Relaxed structures: CoAl(110) on N-ended Ta2N(0001) (ε-Fe2N structure)

The metal film is strained to fit the substrate, and the learned potential PET-MAD placed it. DFT then relaxed the substrate's upper half and the film's two nearest planes, with the rest of the film rigid.

The substrate's slab alone (30 N and 60 Ta atoms), relaxed in r2SCAN+rVV10:
90
Lattice="5.2789 0 0 2.6394 22.8585 0 0 0 27.0666" pbc="T T F"
Ta 1.843 -0.001 5.504
Ta 4.36 1.595 5.501
Ta 1.722 2.978 5.5
Ta 4.483 4.571 5.504
Ta 1.721 6.167 5.501
Ta 4.362 7.549 5.5
Ta 1.843 9.143 5.504
Ta 4.36 10.739 5.501
Ta 1.722 12.121 5.5
Ta 4.482 13.714 5.504
Ta 7 15.31 5.501
Ta 4.362 16.693 5.5
Ta 7.122 18.286 5.504
Ta 4.36 19.882 5.501
Ta 7.001 21.264 5.5
N 0.001 0 6.625
N 2.64 4.572 6.625
N 5.28 9.144 6.625
N 2.64 13.715 6.625
N 5.28 18.287 6.625
Ta 3.531 0 7.868
Ta 0.874 1.514 7.87
Ta 3.513 3.058 7.87
Ta 0.892 4.572 7.868
Ta 3.513 6.085 7.87
Ta 6.152 7.63 7.87
Ta 3.531 9.143 7.868
Ta 6.152 10.657 7.87
Ta 3.513 12.202 7.87
Ta 6.171 13.715 7.868
Ta 3.513 15.229 7.87
Ta 6.152 16.773 7.87
Ta 3.531 18.287 7.868
Ta 6.152 19.8 7.87
Ta 3.513 21.345 7.87
N 2.639 1.524 9.115
N 5.279 3.048 9.115
N 5.279 6.096 9.115
N 2.639 7.62 9.115
N 2.639 10.667 9.115
N 5.279 12.191 9.115
N 5.279 15.239 9.115
N 2.639 16.763 9.115
N 2.639 19.811 9.115
N 5.279 21.335 9.115
Ta 1.768 0 10.377
Ta 4.393 1.532 10.378
Ta 1.754 3.04 10.379
Ta 4.407 4.572 10.377
Ta 1.754 6.104 10.378
Ta 4.393 7.612 10.379
Ta 1.768 9.144 10.377
Ta 4.393 10.676 10.378
Ta 1.753 12.183 10.379
Ta 4.407 13.716 10.377
Ta 7.033 15.248 10.378
Ta 4.393 16.755 10.379
Ta 7.046 18.287 10.377
Ta 4.393 19.819 10.378
Ta 7.032 21.327 10.379
N 0 0 11.553
N 2.639 4.571 11.553
N 5.279 9.143 11.553
N 2.639 13.715 11.553
N 5.279 18.287 11.553
Ta 3.474 0.001 12.806
Ta 0.902 1.562 12.805
Ta 3.542 3.009 12.805
Ta 0.835 4.573 12.806
Ta 3.541 6.134 12.805
Ta 0.903 7.581 12.805
Ta 3.474 9.145 12.806
Ta 6.181 10.706 12.805
Ta 3.542 12.152 12.805
Ta 6.114 13.716 12.806
Ta 3.541 15.277 12.805
Ta 6.182 16.724 12.805
Ta 3.474 18.288 12.806
Ta 6.181 19.849 12.805
Ta 3.542 21.296 12.805
N 2.639 1.525 13.73
N 5.279 3.048 13.728
N 5.278 6.097 13.729
N 2.64 7.62 13.728
N 2.639 10.668 13.73
N 5.279 12.192 13.728
N 5.278 15.24 13.729
N 2.64 16.764 13.728
N 2.639 19.812 13.73
N 5.28 21.335 13.728

The strained film alone (48 Al and 48 Co atoms), relaxed in r2SCAN+rVV10:
96
Lattice="5.2789 0 0 2.6394 22.8585 0 0 0 27.0666" pbc="T T F"
Al 1.977 2.676 15.631
Al 4.616 2.676 15.631
Al 1.977 6.486 15.631
Al 4.616 6.486 15.631
Al 1.977 10.295 15.631
Al 4.616 10.295 15.631
Al 1.977 14.105 15.631
Al 4.616 14.105 15.631
Al 4.616 17.915 15.631
Al 7.256 17.915 15.631
Al 4.616 21.725 15.631
Al 7.256 21.725 15.631
Co 0.657 0.771 15.925
Co 3.296 0.771 15.925
Co 0.657 4.581 15.925
Co 3.296 4.581 15.925
Co 3.296 8.39 15.925
Co 5.936 8.39 15.925
Co 3.296 12.2 15.925
Co 5.936 12.2 15.925
Co 3.296 16.01 15.925
Co 5.936 16.01 15.925
Co 3.296 19.82 15.925
Co 5.936 19.82 15.925
Al 1.976 0.769 17.867
Al 4.616 0.769 17.867
Co 0.656 2.674 17.873
Co 3.296 2.674 17.873
Al 1.976 4.579 17.867
Al 4.616 4.579 17.867
Co 3.296 6.484 17.873
Co 5.935 6.484 17.873
Al 1.976 8.388 17.867
Al 4.616 8.388 17.867
Co 3.296 10.293 17.873
Co 5.935 10.293 17.873
Al 1.976 12.198 17.867
Al 4.616 12.198 17.867
Co 3.296 14.103 17.873
Co 5.935 14.103 17.873
Al 1.976 16.008 17.867
Al 4.616 16.008 17.867
Co 3.296 17.913 17.873
Co 5.935 17.913 17.873
Al 4.616 19.817 17.867
Al 7.255 19.817 17.867
Co 3.296 21.722 17.873
Co 5.935 21.722 17.873
Co 0.656 0.768 19.91
Co 3.295 0.768 19.91
Al 1.975 2.673 19.91
Al 4.615 2.673 19.91
Co 0.656 4.577 19.91
Co 3.295 4.577 19.91
Al 1.975 6.482 19.91
Al 4.615 6.482 19.91
Co 3.295 8.387 19.91
Co 5.935 8.387 19.91
Al 1.975 10.292 19.91
Al 4.615 10.292 19.91
Co 3.295 12.197 19.91
Co 5.935 12.197 19.91
Al 1.975 14.102 19.91
Al 4.615 14.102 19.91
Co 3.295 16.007 19.91
Co 5.935 16.007 19.91
Al 4.615 17.912 19.91
Al 7.254 17.912 19.91
Co 3.295 19.816 19.91
Co 5.935 19.816 19.91
Al 4.615 21.721 19.91
Al 7.254 21.721 19.91
Al 1.975 0.768 21.902
Al 4.615 0.768 21.902
Co 0.656 2.673 21.902
Co 3.295 2.673 21.902
Al 1.975 4.577 21.902
Al 4.615 4.577 21.902
Co 3.295 6.482 21.902
Co 5.935 6.482 21.902
Al 1.975 8.387 21.902
Al 4.615 8.387 21.902
Co 3.295 10.292 21.902
Co 5.935 10.292 21.902
Al 1.975 12.197 21.902
Al 4.615 12.197 21.902
Co 3.295 14.102 21.902
Co 5.935 14.102 21.902
Al 1.975 16.007 21.902
Al 4.615 16.007 21.902
Co 3.295 17.912 21.902
Co 5.935 17.912 21.902
Al 4.615 19.816 21.902
Al 7.254 19.816 21.902
Co 3.295 21.721 21.902
Co 5.935 21.721 21.902
